Relaxed structures: Fm-3m Al(100) on Pa-3 PdSb2(100)

5 cells of Al(100) on 1 of PdSb2(100), with [031] along [010]; the film is strained by +3.3% and +3.3% in the plane and −3.1% along its normal. The learned potential PET-MAD placed the film on the substrate, for up to three pairs of terminations. DFT then relaxed up to 6 Å on each side of the interface, with the rest of the substrate held and the rest of the film rigid, and the same atoms of each slab alone.

The interface (Al30Pd8Sb16), relaxed in r2SCAN+rVV10:
54
Lattice="6.4948 0 0 0 6.4948 0 0 0 35.84" pbc="T T F"
Sb 5.55 1.539 6.526
Sb 4.185 4.782 6.522
Pd 3.288 0.562 7.488
Pd 6.447 3.813 7.494
Sb 2.402 2.986 7.895
Sb 0.84 6.236 7.894
Sb 5.604 2.385 9.6
Sb 4.138 5.631 9.595
Pd 0.025 0.019 10.44
Pd 3.223 3.265 10.438
Sb 2.426 0.821 11.235
Sb 0.821 4.068 11.235
Sb 5.741 0.73 12.892
Sb 4.057 4.025 12.871
Pd 6.463 3.164 13.63
Pd 3.294 6.46 13.628
Sb 2.375 2.351 14.432
Sb 0.923 5.5 14.405
Sb 5.49 2.523 16.139
Sb 4.164 5.881 16.144
Pd 3.181 3.56 16.997
Sb 2.262 1.134 17.431
Sb 0.718 4.47 17.407
Pd 6.136 0.468 17.956
Al 2.812 3.823 19.518
Al 4.13 1.125 19.551
Al 0.097 2.482 19.579
Al 5.35 5.088 19.598
Al 1.437 6.397 19.796
Al 2.109 1.908 21.493
Al 4.704 3.094 21.495
Al 0.801 4.435 21.545
Al 3.468 5.748 21.537
Al 5.995 0.54 21.638
Al 4.04 1.214 23.491
Al 0.168 2.502 23.486
Al 2.769 3.788 23.47
Al 5.359 5.069 23.491
Al 1.483 6.383 23.467
Al 6.012 0.546 25.429
Al 2.115 1.845 25.429
Al 4.713 3.143 25.429
Al 0.816 4.442 25.429
Al 3.414 5.741 25.429
Al 4.062 1.194 27.386
Al 0.166 2.493 27.386
Al 2.764 3.792 27.386
Al 5.361 5.091 27.386
Al 1.465 6.39 27.386
Al 6.01 0.543 29.363
Al 2.113 1.842 29.363
Al 4.711 3.141 29.363
Al 0.814 4.44 29.363
Al 3.412 5.739 29.363

The strained slab of Fm-3m Al(100) alone (Al30), relaxed in r2SCAN+rVV10:
30
Lattice="6.4948 0 0 0 6.4948 0 0 0 23.04" pbc="T T F"
Al 4.057 1.188 6.603
Al 0.16 2.487 6.603
Al 2.758 3.786 6.603
Al 5.356 5.085 6.603
Al 1.459 6.384 6.603
Al 6.006 0.539 8.581
Al 2.109 1.838 8.581
Al 4.707 3.137 8.581
Al 0.81 4.436 8.581
Al 3.408 5.735 8.581
Al 4.059 1.19 10.536
Al 0.162 2.489 10.536
Al 2.76 3.788 10.536
Al 5.358 5.087 10.536
Al 1.461 6.386 10.536
Al 6.007 0.542 12.503
Al 2.11 1.841 12.503
Al 4.708 3.14 12.503
Al 0.811 4.439 12.503
Al 3.409 5.738 12.503
Al 4.058 1.191 14.46
Al 0.161 2.49 14.46
Al 2.759 3.788 14.46
Al 5.357 5.088 14.46
Al 1.46 6.386 14.46
Al 6.005 0.54 16.437
Al 2.109 1.839 16.437
Al 4.707 3.138 16.437
Al 0.81 4.437 16.437
Al 3.407 5.736 16.437
